Relaxed surfaces of HfScSi2 (P21/m)

Miller indices refer to the conventional cell with roughly a = 7.0 Å, b = 3.8 Å, c = 5.3 Å, beta = 90.2°. A slab's termination, or an adsorbate's site, needn't be the most stable one. Unless it was free, the lattice is the bulk crystal's, which may come from another functional.

A (001) slab (6 Hf, 6 Sc and 12 Si atoms), relaxed in r2SCAN:
24
Lattice="3.6907 0 0 0 7.1198 0 0 0 29.544" pbc="T T F"
Sc 2.768 4.936 7.562
Si 0.923 6.795 7.608
Si 0.923 3.179 8.644
Hf 2.768 1.109 8.872
Si 2.768 3.742 10.159
Hf 0.923 5.733 10.151
Si 2.768 0.171 11.422
Sc 0.923 2.166 11.423
Sc 2.768 4.682 12.779
Si 0.923 6.681 12.876
Si 0.923 3.094 14.027
Hf 2.768 1.099 14.146
Hf 0.923 5.667 15.398
Si 2.768 3.672 15.517
Si 2.768 0.085 16.668
Sc 0.923 2.084 16.765
Sc 2.768 4.601 18.121
Si 0.923 6.595 18.122
Hf 2.768 1.033 19.393
Si 0.923 3.025 19.385
Hf 0.923 5.657 20.672
Si 2.768 3.587 20.9
Si 2.768 7.091 21.936
Sc 0.923 1.831 21.982

A (210) slab (10 Hf, 10 Sc and 20 Si atoms), relaxed in r2SCAN:
40
Lattice="5.2928 0 0 0.1189 10.2549 0 0 0 26.1068" pbc="T T F"
Si 4.699 2.062 7.413
Si 3.517 7.156 7.389
Sc 3.497 9.832 7.69
Hf 4.796 4.727 7.843
Si 2.087 5.375 8.116
Si 0.753 0.235 8.176
Sc 2.099 2.637 8.238
Hf 0.763 7.736 8.277
Si 3.456 4.487 10.093
Si 4.765 9.607 10.065
Hf 4.763 2.08 10.218
Sc 3.475 7.182 10.19
Sc 2.067 0.045 10.725
Hf 0.755 5.154 10.731
Si 2.027 2.731 10.924
Si 0.92 7.87 10.926
Si 3.498 1.822 12.63
Si 4.734 6.953 12.644
Sc 3.471 4.534 12.778
Hf 4.894 9.679 12.79
Hf 0.756 2.49 13.317
Sc 2.178 7.635 13.328
Si 2.033 0.092 13.477
Si 0.916 5.216 13.463
Si 4.73 4.299 15.18
Si 3.622 9.438 15.183
Sc 3.464 1.869 15.382
Hf 4.895 7.015 15.376
Sc 2.175 4.987 15.917
Hf 0.886 10.089 15.889
Si 0.885 2.562 16.042
Si 2.194 7.682 16.014
Hf 4.886 4.433 17.83
Si 4.777 1.679 17.931
Sc 3.551 9.532 17.869
Si 3.563 6.794 17.991
Hf 0.854 7.442 18.264
Sc 2.153 2.337 18.417
Si 2.133 5.013 18.718
Si 0.95 10.107 18.694

A (110) slab (8 Hf, 8 Sc and 16 Si atoms), relaxed in r2SCAN:
32
Lattice="5.2928 0 0 0.1189 8.0187 0 0 0 27.6413" pbc="T T F"
Sc 3.228 0.76 7.686
Si 0.543 1.647 7.885
Si 3.457 6.158 8.108
Hf 0.718 7.033 8.782
Hf 4.764 3.924 9.149
Si 2.039 4.751 9.409
Si 4.584 1.316 9.887
Sc 2.005 2.179 10.295
Sc 3.441 7.074 10.773
Si 0.899 7.95 11.268
Si 3.459 4.454 11.466
Hf 0.747 5.307 11.905
Hf 4.772 2.253 12.45
Si 2.04 3.087 12.851
Si 4.722 7.627 13.16
Sc 2.055 0.48 13.611
Sc 3.476 5.365 14.031
Si 0.928 6.237 14.481
Si 3.491 2.758 14.79
Hf 0.759 3.593 15.191
Hf 4.783 0.539 15.736
Si 2.072 1.391 16.176
Si 4.75 5.914 16.373
Sc 2.209 6.79 16.868
Sc 3.526 3.666 17.346
Si 0.947 4.529 17.754
Si 3.492 1.094 18.232
Hf 0.767 1.922 18.492
Hf 4.931 6.831 18.859
Si 2.192 7.706 19.533
Si 4.987 4.198 19.756
Sc 2.303 5.085 19.955

A (010) slab (6 Hf, 6 Sc and 12 Si atoms), relaxed in r2SCAN:
24
Lattice="5.2928 0 0 0.1189 7.1188 0 0 0 24.2267" pbc="T T F"
Si 0.578 3.341 7.409
Si 2.246 6.85 7.388
Sc 3.283 2.305 7.515
Hf 4.853 5.879 7.684
Si 3.38 0.332 9.327
Hf 0.654 1.281 9.27
Si 4.597 3.834 9.342
Sc 2.052 4.847 9.315
Sc 3.339 2.291 11.211
Si 0.789 3.258 11.194
Hf 4.77 5.869 11.176
Si 2.039 6.843 11.191
Si 3.373 0.276 13.036
Si 4.622 3.86 13.032
Sc 2.072 4.828 13.016
Hf 0.642 1.25 13.051
Sc 3.36 2.272 14.912
Si 0.815 3.285 14.885
Si 2.032 6.787 14.9
Hf 4.758 5.838 14.956
Hf 0.559 1.24 16.543
Sc 2.128 4.813 16.712
Si 3.166 0.269 16.839
Si 4.833 3.778 16.818
